Relaxed point defects in LaZr3N5 (Cmcm)

Each is one defect in a periodic cell, named by the atoms that it adds and removes. Nearby atoms may have rearranged, and its site needn't be the most stable one. Unless it was free, the lattice is the bulk crystal's, which may come from another functional.

N in place of one Zr atom (La10N51Zr29, charge -1), loosely relaxed in r2SCAN:
90
Lattice="-8.1631 -5.4159 0 8.1631 -5.4159 0 0 0 13.7524" pbc="T T T"
Zr -0.002 -10.702 0.09
N -1.756 -9.48 0.644
N 1.763 -9.478 0.64
N 0.005 -3.984 0.669
N -3.254 -3.93 0.652
N 3.263 -3.932 0.655
Zr -3.144 -7.913 1.498
Zr 3.15 -7.91 1.498
Zr -1.673 -2.549 1.477
Zr 1.677 -2.549 1.478
N -4.921 -6.548 1.873
N 4.926 -6.548 1.874
N -1.832 -6.345 1.884
N 1.837 -6.344 1.886
N 0.001 -1.08 1.87
N 0.008 -8.123 2.206
N -0.001 -8.469 3.292
La 0.001 -5.304 3.259
La -6.478 -5.278 3.369
La 6.48 -5.273 3.37
La -3.263 -5.122 3.41
La 3.267 -5.119 3.413
N -5.015 -3.385 3.429
N -1.621 -3.371 3.414
N 1.622 -3.37 3.414
N 5.018 -3.382 3.429
N -4.911 -6.574 4.997
N -1.593 -6.58 5.034
N 1.596 -6.582 5.036
N 4.916 -6.575 4.997
N 0.002 -1.136 4.994
Zr -3.239 -7.959 5.31
Zr 3.241 -7.958 5.307
Zr -1.617 -2.556 5.307
Zr 1.619 -2.556 5.308
Zr -0.001 -7.816 5.649
N -1.616 -9.402 6.162
N 1.622 -9.403 6.164
N -3.255 -4.005 6.152
N 0.004 -3.969 6.215
N 3.263 -4.003 6.153
Zr -4.908 -5.442 6.865
Zr -1.674 -5.366 6.878
Zr 1.677 -5.366 6.881
Zr 4.911 -5.443 6.867
Zr 0.001 -0.005 6.866
N 0.001 -6.878 7.542
N -3.28 -6.848 7.563
N 3.283 -6.846 7.563
N -1.636 -1.434 7.565
N 1.636 -1.434 7.563
Zr -3.265 -2.874 8.425
Zr 0.003 -2.891 8.41
Zr 3.267 -2.873 8.425
Zr -1.654 -8.324 8.459
Zr 1.659 -8.323 8.457
N 0.002 -9.698 8.731
N -4.898 -4.275 8.708
N -1.631 -4.28 8.72
N 1.636 -4.281 8.723
N 4.901 -4.275 8.708
N -4.891 -7.451 10.302
N -1.638 -7.466 10.314
N 1.646 -7.468 10.314
N 4.899 -7.451 10.301
La -3.262 -5.676 10.313
La 3.264 -5.678 10.315
N 0.004 -2.039 10.313
La -6.529 -5.688 10.35
La 0 -5.67 10.377
La 6.532 -5.686 10.354
N 0.001 -9.677 11.931
N -4.878 -4.305 11.868
N -1.642 -4.267 11.864
N 1.643 -4.267 11.866
N 4.881 -4.305 11.869
Zr -3.252 -2.927 12.245
Zr 0.001 -2.862 12.25
Zr 3.257 -2.927 12.245
Zr -1.62 -8.302 12.257
Zr 1.626 -8.302 12.259
N 0.002 -6.757 12.882
N -1.64 -1.461 13.046
N 1.643 -1.462 13.046
N -3.208 -6.89 13.059
N 3.213 -6.891 13.061
Zr -1.603 -5.453 13.733
Zr 1.601 -5.457 13.731
Zr -4.89 -5.412 13.748
Zr 4.889 -5.408 13.749

N in place of one Zr atom (La10N51Zr29, charge -3), loosely relaxed in r2SCAN:
90
Lattice="-8.1631 -5.4159 0 8.1631 -5.4159 0 0 0 13.7524" pbc="T T T"
Zr 5.059 -5.444 0.002
Zr -5.035 -5.311 0.065
N -1.761 -9.233 0.728
N 1.752 -9.151 0.744
N -3.329 -3.998 0.701
N 0.011 -3.903 0.669
N 3.25 -3.924 0.657
Zr -0.001 -8.027 1.42
Zr -3.276 -7.924 1.497
Zr 3.246 -7.869 1.526
Zr -1.605 -2.478 1.506
Zr 1.582 -2.54 1.652
N -5.001 -6.504 1.853
N -1.661 -6.484 1.869
N 1.636 -6.467 1.884
N 4.964 -6.468 1.883
N 0.007 -1.248 2.01
N -0.011 -8.752 3.414
La -0.024 -5.235 3.391
La 3.27 -5.159 3.447
La -6.541 -5.112 3.418
La -3.286 -5.136 3.402
La 6.524 -5.122 3.383
N -1.649 -3.4 3.445
N 4.865 -3.345 3.449
N 1.617 -3.427 3.493
N -4.895 -3.336 3.46
N -4.925 -6.554 5.031
N -1.645 -6.555 5.034
N 1.625 -6.552 5.039
N 4.897 -6.55 5.037
N -0.01 -1.143 5.029
Zr -3.281 -7.927 5.336
Zr -0.009 -7.936 5.337
Zr 3.26 -7.937 5.347
Zr -1.642 -2.537 5.307
Zr 1.611 -2.517 5.354
N -1.64 -9.397 6.163
N 1.619 -9.397 6.159
N -3.277 -3.979 6.19
N -0.014 -3.972 6.212
N 3.258 -3.974 6.195
Zr -0.019 -10.816 6.875
Zr -4.907 -5.408 6.879
Zr -1.641 -5.405 6.883
Zr 1.617 -5.4 6.882
Zr 4.892 -5.409 6.885
N -3.281 -6.835 7.578
N -0.012 -6.832 7.565
N 3.254 -6.833 7.577
N -1.643 -1.411 7.594
N 1.616 -1.42 7.583
Zr -1.639 -8.274 8.442
Zr 1.616 -8.263 8.425
Zr -3.278 -2.888 8.421
Zr -0.014 -2.877 8.442
Zr 3.259 -2.889 8.43
N -0.008 -9.671 8.709
N -4.923 -4.265 8.723
N -1.643 -4.257 8.737
N 1.62 -4.252 8.734
N 4.892 -4.257 8.731
N -4.902 -7.455 10.324
N 4.873 -7.483 10.308
N -1.642 -7.426 10.304
N 1.623 -7.436 10.295
La 3.25 -5.695 10.347
La 6.515 -5.673 10.341
La -6.548 -5.621 10.283
La -3.273 -5.681 10.371
La -0.005 -5.62 10.393
N -0.002 -2.024 10.356
N 0.003 -9.6 11.736
N -5.002 -4.357 11.897
N 1.658 -4.366 11.862
N -1.644 -4.306 11.894
N 4.957 -4.334 11.87
Zr -1.571 -8.35 12.247
Zr 1.569 -8.342 12.246
Zr 3.363 -2.961 12.215
Zr -3.305 -2.906 12.245
Zr -0.072 -2.82 12.314
N 1.829 -1.619 12.917
N -3.23 -6.872 13.059
N -0.016 -6.889 13.073
N 3.272 -6.84 13.074
N -1.855 -1.61 13.068
N 0.889 -0.876 13.326
Zr -1.716 -5.447 13.748
Zr 1.701 -5.382 13.738

N in place of one Zr atom (La10N51Zr29, charge +2, atomic moments summing to 0.7 μB), loosely relaxed in r2SCAN:
90
Lattice="-8.1631 -5.4159 0 8.1631 -5.4159 0 0 0 13.7524" pbc="T T T"
Zr -4.874 -5.478 -0.001
Zr 4.871 -5.478 -0.001
Zr -0.002 -10.686 0.127
N -1.783 -9.55 0.684
N 1.785 -9.545 0.678
N 0.002 -3.981 0.695
N -3.254 -4.016 0.766
N 3.259 -4.015 0.767
Zr -3.231 -8.082 1.488
Zr 3.231 -8.079 1.491
Zr -1.661 -2.534 1.516
Zr 1.659 -2.531 1.515
N -1.177 -6.79 1.864
N 1.183 -6.792 1.861
N -4.846 -6.605 1.881
N 4.846 -6.604 1.881
N 0 -1.121 1.879
N 0.005 -7.319 2.194
N -0.001 -8.313 3.068
La -6.541 -5.17 3.376
La 6.54 -5.172 3.372
La -3.267 -5.146 3.45
N -4.938 -3.418 3.434
N 4.937 -3.414 3.434
La 3.268 -5.14 3.453
La -0.001 -5.02 3.546
N -1.656 -3.351 3.456
N 1.65 -3.35 3.455
N -4.897 -6.524 4.985
N -1.631 -6.534 5.011
N 1.632 -6.533 5.01
N 4.898 -6.525 4.985
N 0 -1.098 4.994
Zr -3.257 -7.937 5.334
Zr 3.255 -7.935 5.332
Zr -1.638 -2.475 5.355
Zr 1.636 -2.475 5.355
Zr -0.002 -7.807 5.531
N -1.608 -9.362 6.129
N 1.61 -9.364 6.128
N -3.268 -3.962 6.168
N 0.001 -3.954 6.159
N 3.271 -3.962 6.166
Zr 0 -10.797 6.859
Zr -4.903 -5.412 6.865
Zr -1.666 -5.363 6.876
Zr 1.665 -5.364 6.876
Zr 4.903 -5.413 6.867
N -0.001 -6.871 7.483
N -3.281 -6.83 7.558
N 3.28 -6.829 7.558
N -1.638 -1.418 7.553
N 1.635 -1.418 7.553
Zr -1.646 -8.311 8.432
Zr 1.646 -8.31 8.431
Zr -3.269 -2.873 8.404
Zr 0 -2.879 8.413
Zr 3.269 -2.872 8.405
N 0 -9.684 8.728
N -4.904 -4.262 8.705
N -1.63 -4.267 8.717
N 1.632 -4.267 8.717
N 4.904 -4.262 8.705
N -4.887 -7.453 10.314
N -1.646 -7.47 10.311
N 1.65 -7.471 10.31
N 4.891 -7.455 10.314
La -6.529 -5.668 10.341
La -3.264 -5.675 10.275
La 3.262 -5.676 10.276
La 6.526 -5.668 10.342
N 0.002 -2.037 10.33
La 0 -5.666 10.377
N -4.866 -4.313 11.885
N -1.648 -4.298 11.915
N 1.648 -4.296 11.914
N 4.867 -4.313 11.885
N -0.002 -9.681 11.964
Zr -1.628 -8.311 12.235
Zr 1.628 -8.312 12.235
Zr -3.274 -2.916 12.195
Zr 3.274 -2.919 12.193
Zr 0.001 -2.79 12.265
N 0.001 -6.727 12.84
N -1.655 -1.492 13.072
N 1.656 -1.492 13.072
N -3.17 -6.927 13.159
N 3.17 -6.929 13.158
Zr -1.572 -5.423 13.65
Zr 1.567 -5.422 13.651

N in place of one Zr atom (La10N51Zr29, charge -2, atomic moments summing to 0.7 μB), loosely relaxed in r2SCAN:
90
Lattice="-8.1631 -5.4159 0 8.1631 -5.4159 0 0 0 13.7524" pbc="T T T"
Zr -1.657 -5.468 0.006
Zr 5.08 -5.434 0.009
Zr -4.901 -5.24 0.109
N -1.761 -9.239 0.73
N 1.79 -9.181 0.745
N -3.292 -3.995 0.705
N -0.001 -3.916 0.655
N 3.249 -3.924 0.655
Zr -0.011 -8.047 1.422
Zr -3.285 -7.923 1.507
Zr -1.593 -2.494 1.507
Zr 3.243 -7.839 1.555
Zr 1.576 -2.539 1.661
N -4.995 -6.503 1.853
N -1.642 -6.502 1.864
N 1.638 -6.476 1.873
N 4.97 -6.475 1.874
N 0.011 -1.249 2.007
N -0.011 -8.752 3.409
La -0.019 -5.232 3.391
La -6.54 -5.114 3.42
La -3.276 -5.138 3.429
La 6.532 -5.13 3.396
N -1.645 -3.4 3.444
La 3.276 -5.148 3.465
N 1.618 -3.428 3.494
N -4.89 -3.337 3.464
N 4.868 -3.345 3.452
N -4.918 -6.554 5.032
N -1.64 -6.554 5.033
N 1.618 -6.553 5.037
N 4.894 -6.551 5.036
N -0.007 -1.145 5.029
Zr -3.276 -7.929 5.346
Zr -0.01 -7.94 5.339
Zr -1.64 -2.53 5.312
Zr 3.257 -7.935 5.353
Zr 1.615 -2.51 5.359
N -1.639 -9.397 6.173
N 1.619 -9.395 6.167
N -3.276 -3.98 6.189
N -0.012 -3.972 6.208
N 3.259 -3.98 6.191
Zr -4.909 -5.414 6.88
Zr -1.638 -5.406 6.883
Zr 1.616 -5.398 6.878
Zr 4.891 -5.415 6.885
Zr 8.143 -5.402 6.871
N -3.281 -6.841 7.578
N -0.013 -6.837 7.572
N 3.253 -6.837 7.575
N -1.644 -1.42 7.593
N 1.617 -1.425 7.585
Zr -1.644 -8.287 8.433
Zr 1.619 -8.275 8.417
Zr -3.278 -2.9 8.408
Zr -0.015 -2.883 8.432
Zr 3.256 -2.892 8.43
N -0.009 -9.678 8.708
N -4.921 -4.271 8.724
N -1.646 -4.265 8.737
N 1.619 -4.262 8.734
N 4.889 -4.265 8.734
N -4.913 -7.451 10.325
N 4.865 -7.471 10.3
N -1.641 -7.432 10.303
N 1.63 -7.448 10.298
La -0.003 -5.674 10.33
La 3.243 -5.692 10.327
La 6.519 -5.677 10.328
La -6.557 -5.625 10.27
N -0.012 -2.026 10.341
La -3.283 -5.686 10.366
N 0.002 -9.596 11.734
N -4.985 -4.351 11.907
N -1.642 -4.312 11.873
N 1.64 -4.302 11.882
N 4.926 -4.303 11.875
Zr -1.557 -8.354 12.239
Zr 3.368 -2.952 12.224
Zr -3.338 -2.872 12.219
Zr 1.574 -8.356 12.252
Zr -0.152 -2.913 12.256
N -1.837 -1.619 13.044
N 1.741 -1.512 12.982
N -0.025 -6.891 13.066
N -3.257 -6.848 13.073
N 3.275 -6.832 13.06
N 0.807 -0.831 13.353
Zr 1.713 -5.371 13.74

La in place of one N atom (La11N49Zr30, charge +4), loosely relaxed in r2SCAN:
90
Lattice="-8.1631 -5.4159 0 8.1631 -5.4159 0 0 0 13.7524" pbc="T T T"
Zr 0 -10.689 0.044
Zr -1.679 -5.359 0.095
Zr 1.679 -5.356 0.1
N -1.621 -9.333 0.649
N 1.618 -9.331 0.646
N -3.294 -3.951 0.713
N 3.293 -3.951 0.716
N -0.001 -3.91 0.733
Zr -3.27 -7.927 1.519
Zr 0.001 -7.862 1.497
Zr 3.271 -7.93 1.518
Zr -1.629 -2.487 1.56
Zr 1.629 -2.485 1.56
N -4.9 -6.522 1.826
N 4.896 -6.522 1.826
N -0.002 -1.091 1.844
N -1.63 -6.537 1.878
N 1.63 -6.537 1.88
N -0.002 -8.813 3.399
La -6.519 -5.173 3.407
La -3.283 -5.155 3.397
La 3.282 -5.151 3.396
La 6.518 -5.169 3.402
N -4.908 -3.365 3.416
N -1.635 -3.372 3.417
N 1.633 -3.373 3.417
N 4.902 -3.366 3.416
La -0.001 -5.155 3.469
N -4.914 -6.557 4.979
N 4.909 -6.564 4.982
N 0.001 -1.101 5.005
N -1.566 -6.587 5.074
N 1.562 -6.595 5.084
Zr -0.005 -8.083 5.223
Zr -3.255 -8.003 5.325
Zr 3.25 -7.997 5.318
Zr -1.596 -2.509 5.271
Zr 1.603 -2.519 5.274
N -3.276 -3.99 6.085
N -0.003 -3.98 6.118
N 3.277 -3.989 6.088
N -1.676 -9.393 6.199
N 1.686 -9.4 6.198
Zr -1.853 -5.266 6.669
Zr 1.85 -5.275 6.679
Zr -4.944 -5.571 6.812
Zr 4.935 -5.568 6.812
Zr -0.007 -0.039 6.904
N -3.299 -6.967 7.533
N 3.306 -6.966 7.546
N -1.625 -1.506 7.603
N 1.635 -1.508 7.596
Zr -1.951 -8.593 8.352
Zr 1.957 -8.599 8.351
Zr -3.156 -2.863 8.425
Zr -0.002 -2.934 8.385
Zr 3.149 -2.872 8.434
La -0.01 -6.581 8.571
N 0 -9.598 8.653
N -1.529 -4.516 8.699
N 1.538 -4.512 8.702
N -4.782 -4.428 8.744
N 4.789 -4.427 8.747
N -1.518 -7.379 10.166
N 1.515 -7.379 10.16
N -4.9 -7.484 10.293
N 4.905 -7.49 10.291
La -3.236 -5.69 10.286
La 3.24 -5.697 10.283
La -6.551 -5.744 10.388
La 6.552 -5.744 10.385
N 0.002 -2.168 10.353
La 0.002 -5.241 10.94
N -0.001 -9.638 11.872
N -4.936 -4.227 11.868
N 4.934 -4.227 11.869
N -1.675 -4.185 12.039
N 1.673 -4.184 12.043
Zr -1.616 -8.267 12.17
Zr 1.617 -8.265 12.169
Zr -3.318 -2.879 12.245
Zr 3.318 -2.879 12.243
Zr 0 -2.672 12.425
N -3.265 -6.814 13.041
N 3.263 -6.813 13.039
N -1.629 -1.359 13.027
N 1.625 -1.359 13.028
N 0 -6.773 13.051
Zr -4.912 -5.395 13.73
Zr 4.91 -5.394 13.73

La in place of one N atom (La11N49Zr30, charge +6), loosely relaxed in r2SCAN:
90
Lattice="-8.1631 -5.4159 0 8.1631 -5.4159 0 0 0 13.7524" pbc="T T T"
N -1.601 -9.365 0.679
N 1.62 -9.364 0.669
N -3.254 -4.016 0.709
N -0.009 -3.97 0.699
N 3.263 -3.976 0.726
Zr 0.086 -7.794 0.906
Zr -3.359 -7.911 1.366
Zr -1.649 -2.601 1.439
Zr 1.584 -2.517 1.493
Zr 3.215 -7.951 1.565
N -1.572 -6.629 1.85
N 1.555 -6.594 1.817
N 4.874 -6.592 1.844
N -4.924 -6.545 1.866
N -0.02 -1.138 1.854
N -3.1 -8.748 3.436
La -0.982 -8.179 3.437
La 6.4 -5.692 3.437
La -6.505 -5.323 3.437
La -3.251 -5.138 3.438
La 0.036 -5.046 3.436
La 3.286 -5.048 3.436
N -4.997 -3.45 3.437
N -1.655 -3.28 3.436
N 1.638 -3.33 3.437
N -1.572 -6.63 5.025
N 4.875 -6.593 5.032
N -4.924 -6.547 5.009
N -0.02 -1.139 5.022
N 1.556 -6.595 5.057
Zr 3.217 -7.951 5.309
Zr -1.648 -2.602 5.434
Zr 1.584 -2.518 5.381
Zr -3.36 -7.912 5.509
Zr 0.088 -7.795 5.967
N 3.263 -3.977 6.148
N -1.6 -9.367 6.196
N 1.621 -9.365 6.207
N -3.253 -4.016 6.167
N -0.009 -3.97 6.176
Zr 4.914 -5.451 6.896
Zr -4.941 -5.411 6.887
Zr -1.703 -5.357 6.94
Zr 8.14 -5.423 6.894
Zr 1.719 -5.345 6.919
N -3.294 -6.862 7.521
N 3.292 -6.835 7.582
N -1.641 -1.439 7.577
N 1.619 -1.437 7.571
N 0.027 -6.811 7.688
Zr -3.274 -2.874 8.421
Zr 0.002 -2.892 8.412
Zr 3.253 -2.869 8.443
Zr -1.671 -8.354 8.507
Zr 1.697 -8.331 8.52
N 0 -9.683 8.741
N -4.894 -4.286 8.728
N -1.638 -4.286 8.722
N 1.644 -4.266 8.724
N 4.891 -4.278 8.723
N 4.896 -7.481 10.314
N -4.886 -7.443 10.314
N -1.654 -7.4 10.314
N 1.659 -7.393 10.314
La -6.558 -5.719 10.313
La 6.538 -5.737 10.312
La -3.282 -5.629 10.314
La 0.006 -5.647 10.313
La 3.295 -5.642 10.312
N 0 -2.077 10.314
N -0.001 -9.684 11.886
N -4.894 -4.286 11.899
N -1.638 -4.286 11.906
N 1.643 -4.266 11.902
N 4.891 -4.279 11.904
Zr -1.672 -8.355 12.12
Zr 1.696 -8.333 12.107
Zr -3.274 -2.875 12.208
Zr 0.001 -2.893 12.216
Zr 3.253 -2.871 12.185
N 0.027 -6.81 12.938
N 3.292 -6.834 13.044
N -1.642 -1.438 13.05
N -3.295 -6.861 13.106
N 1.618 -1.436 13.056
Zr 4.913 -5.452 13.732
Zr -4.942 -5.411 13.74
Zr -1.703 -5.357 13.687
Zr 8.139 -5.422 13.734
Zr 1.719 -5.345 13.707

La in place of one N atom (La11N49Zr30, charge +5, atomic moments summing to 0.6 μB), loosely relaxed in r2SCAN:
90
Lattice="-8.1631 -5.4159 0 8.1631 -5.4159 0 0 0 13.7524" pbc="T T T"
Zr 0 -10.683 0.045
Zr -1.68 -5.358 0.098
Zr 1.68 -5.357 0.101
N -1.623 -9.326 0.649
N 1.621 -9.325 0.646
N -3.294 -3.946 0.714
N -0.001 -3.905 0.728
N 3.292 -3.946 0.715
Zr -3.273 -7.922 1.519
Zr 0.001 -7.855 1.495
Zr 3.273 -7.923 1.519
Zr -1.629 -2.486 1.553
Zr 1.629 -2.484 1.554
N -4.905 -6.518 1.827
N 4.901 -6.519 1.826
N -0.002 -1.084 1.843
N -1.633 -6.535 1.88
N 1.632 -6.535 1.881
N -0.002 -8.814 3.395
La -6.518 -5.164 3.392
La 6.516 -5.163 3.388
La -3.283 -5.146 3.378
La -0.001 -5.147 3.445
La 3.283 -5.145 3.377
N -4.911 -3.368 3.418
N -1.636 -3.371 3.416
N 1.632 -3.372 3.415
N 4.905 -3.369 3.417
N -4.904 -6.574 4.984
N 4.9 -6.577 4.986
N 0 -1.113 5.011
N -1.566 -6.606 5.08
N 1.563 -6.61 5.087
Zr -0.002 -8.068 5.21
Zr -3.255 -7.99 5.314
Zr 3.255 -7.989 5.312
Zr -1.601 -2.496 5.26
Zr 1.605 -2.499 5.261
N -3.274 -4.007 6.083
N -0.001 -4.006 6.112
N 3.275 -4.006 6.084
N -1.676 -9.417 6.218
N 1.679 -9.42 6.219
Zr -1.837 -5.262 6.666
Zr 1.834 -5.262 6.668
Zr -4.936 -5.573 6.813
Zr 4.932 -5.569 6.812
Zr -0.004 -0.024 6.903
N -3.305 -6.967 7.532
N 3.31 -6.967 7.542
N -1.628 -1.5 7.597
N 1.633 -1.502 7.593
Zr -1.959 -8.599 8.355
Zr 1.963 -8.603 8.354
Zr -3.153 -2.873 8.441
Zr -0.001 -2.946 8.399
Zr 3.149 -2.88 8.447
La -0.004 -6.617 8.589
N 0 -9.589 8.652
N -1.539 -4.49 8.689
N 1.543 -4.485 8.69
N -4.768 -4.424 8.738
N 4.772 -4.421 8.741
N -1.514 -7.376 10.161
N 1.511 -7.374 10.157
N -4.899 -7.485 10.297
N 4.903 -7.49 10.296
La -3.238 -5.699 10.301
La 3.241 -5.707 10.298
La -6.554 -5.748 10.394
La 6.555 -5.748 10.39
N 0.002 -2.174 10.351
La 0 -5.234 10.945
N 0 -9.638 11.869
N -4.939 -4.23 11.866
N 4.936 -4.231 11.867
N -1.677 -4.188 12.04
N 1.675 -4.188 12.042
Zr -1.616 -8.271 12.181
Zr 1.616 -8.269 12.181
Zr -3.318 -2.883 12.253
Zr 3.319 -2.883 12.252
Zr 0 -2.676 12.433
N -3.264 -6.813 13.041
N 3.262 -6.812 13.039
N -1.628 -1.358 13.026
N 1.625 -1.358 13.027
N -0.001 -6.769 13.053
Zr -4.91 -5.39 13.734
Zr 4.909 -5.39 13.735

Zr in place of one N atom (La10N49Zr31, charge +3, atomic moments summing to 1.3 μB), loosely relaxed in r2SCAN:
90
Lattice="-8.1631 -5.4159 0 8.1631 -5.4159 0 0 0 13.7524" pbc="T T T"
Zr 0.001 -10.683 0.034
Zr -1.706 -5.355 0.118
Zr 1.709 -5.354 0.12
N -1.62 -9.335 0.639
N 1.621 -9.335 0.639
N -3.303 -3.955 0.72
N 3.304 -3.956 0.72
N 0 -3.911 0.729
Zr -3.276 -7.94 1.51
Zr 0.001 -7.882 1.519
Zr 3.277 -7.94 1.511
Zr -1.629 -2.481 1.561
Zr 1.63 -2.48 1.562
N -4.901 -6.528 1.814
N 4.9 -6.528 1.814
N -0.001 -1.084 1.839
N -1.635 -6.545 1.875
N 1.634 -6.545 1.875
N -0.002 -8.809 3.416
La -6.53 -5.164 3.426
La -3.288 -5.17 3.384
La 3.289 -5.168 3.385
La 6.529 -5.163 3.425
La 0.001 -5.146 3.438
N -4.901 -3.384 3.402
N -1.644 -3.382 3.41
N 1.64 -3.381 3.409
N 4.897 -3.383 3.401
N -4.908 -6.576 4.973
N -1.617 -6.615 4.987
N 1.617 -6.617 4.989
N 4.906 -6.578 4.974
N 0 -1.139 4.996
Zr -3.282 -7.998 5.304
Zr 0 -8.015 5.278
Zr 3.282 -7.997 5.302
Zr -1.602 -2.536 5.292
Zr 1.604 -2.536 5.293
N -3.273 -4.027 6.12
N 0 -4.014 6.072
N 3.275 -4.026 6.117
N -1.654 -9.43 6.183
N 1.654 -9.432 6.183
Zr -1.758 -5.383 6.652
Zr 1.761 -5.383 6.653
Zr -4.907 -5.535 6.81
Zr 4.909 -5.532 6.809
Zr -0.001 -0.066 6.877
N -3.348 -6.972 7.51
N 3.347 -6.968 7.517
N -1.615 -1.535 7.568
N 1.618 -1.537 7.566
Zr -1.799 -8.529 8.301
Zr 1.797 -8.529 8.299
Zr -0.001 -2.997 8.408
Zr -3.239 -2.885 8.374
Zr 3.233 -2.889 8.378
N 0.001 -9.709 8.682
N -1.475 -4.582 8.702
N 1.488 -4.57 8.697
N -4.838 -4.364 8.712
N 4.836 -4.367 8.712
Zr -0.002 -6.318 8.831
N -1.471 -7.347 10.138
N 1.468 -7.341 10.139
La -3.23 -5.693 10.246
La 3.233 -5.695 10.24
N -4.885 -7.49 10.264
N 4.889 -7.496 10.263
La -6.545 -5.748 10.338
La 6.547 -5.75 10.333
N 0.003 -2.186 10.353
La 0.003 -5.259 11.083
N 4.948 -4.232 11.85
N 0 -9.63 11.855
N -4.949 -4.23 11.851
N -1.723 -4.19 12.05
N 1.72 -4.186 12.053
Zr -1.609 -8.262 12.15
Zr 1.611 -8.26 12.151
Zr -3.329 -2.876 12.214
Zr 3.333 -2.877 12.212
Zr 0.002 -2.66 12.42
N -3.263 -6.81 13.034
N 3.26 -6.81 13.034
N -1.622 -1.357 13.017
N 1.619 -1.355 13.017
N -0.002 -6.783 13.067
Zr -4.92 -5.394 13.718
Zr 4.921 -5.394 13.719

Zr in place of one N atom (La10N49Zr31, charge +5), loosely relaxed in r2SCAN:
90
Lattice="-8.1631 -5.4159 0 8.1631 -5.4159 0 0 0 13.7524" pbc="T T T"
N -1.616 -9.385 0.706
N 1.654 -9.371 0.664
N -3.249 -4.013 0.711
N -0.007 -3.993 0.702
N 3.255 -3.975 0.702
Zr 0.143 -7.86 1.054
Zr -3.432 -7.918 1.278
Zr 3.29 -7.94 1.539
Zr -1.633 -2.593 1.479
Zr 1.579 -2.516 1.531
N 1.618 -6.58 1.813
N -4.931 -6.549 1.84
N -1.59 -6.644 1.914
N 4.91 -6.571 1.854
N -0.02 -1.137 1.852
Zr -1.416 -7.967 3.438
La 6.472 -5.542 3.44
La -6.533 -5.177 3.437
La -3.288 -5.122 3.437
La 0.048 -5.085 3.439
La 3.259 -5.122 3.438
N -4.95 -3.393 3.437
N 1.635 -3.356 3.438
N -1.646 -3.328 3.438
N 4.964 -3.335 3.436
N -1.586 -6.643 4.959
N 4.91 -6.569 5.023
N -4.93 -6.547 5.035
N -0.018 -1.136 5.024
N 1.619 -6.579 5.061
Zr 3.29 -7.939 5.338
Zr 1.579 -2.515 5.346
Zr -1.632 -2.592 5.397
Zr -3.434 -7.917 5.597
Zr 0.143 -7.859 5.821
N -1.616 -9.381 6.169
N 1.657 -9.37 6.208
N -3.25 -4.012 6.163
N -0.007 -3.992 6.173
N 3.258 -3.976 6.174
Zr -4.937 -5.401 6.895
Zr -1.664 -5.355 6.924
Zr 1.708 -5.364 6.907
Zr 4.932 -5.447 6.897
Zr -0.022 -0.016 6.888
N -3.273 -6.873 7.523
N 0.022 -6.862 7.605
N 3.306 -6.853 7.587
N -1.627 -1.443 7.586
N 1.612 -1.441 7.59
Zr -3.262 -2.878 8.411
Zr 0.009 -2.884 8.402
Zr -1.646 -8.343 8.488
Zr 1.688 -8.328 8.496
Zr 3.243 -2.883 8.456
N 0.004 -9.689 8.741
N -4.89 -4.287 8.739
N -1.626 -4.313 8.709
N 1.65 -4.282 8.732
N 4.903 -4.279 8.731
N 4.911 -7.495 10.313
N -4.879 -7.431 10.312
N -1.633 -7.403 10.314
N 1.645 -7.4 10.313
La -6.555 -5.709 10.312
La 3.303 -5.673 10.314
La 6.541 -5.722 10.313
La -3.268 -5.632 10.312
La 0.011 -5.63 10.313
N 0.001 -2.088 10.314
N 0.004 -9.69 11.885
N -4.89 -4.285 11.889
N -1.627 -4.312 11.917
N 1.648 -4.281 11.894
N 4.901 -4.277 11.898
Zr -1.645 -8.341 12.14
Zr 1.686 -8.326 12.129
Zr -3.265 -2.877 12.214
Zr 0.009 -2.884 12.224
Zr 3.245 -2.881 12.17
N 0.022 -6.862 13.022
N 3.307 -6.852 13.039
N -1.629 -1.443 13.043
N 1.611 -1.442 13.037
N -3.276 -6.873 13.104
Zr -4.94 -5.403 13.731
Zr -1.666 -5.354 13.703
Zr 1.709 -5.362 13.717
Zr 4.931 -5.449 13.73
Zr -0.022 -0.017 13.739
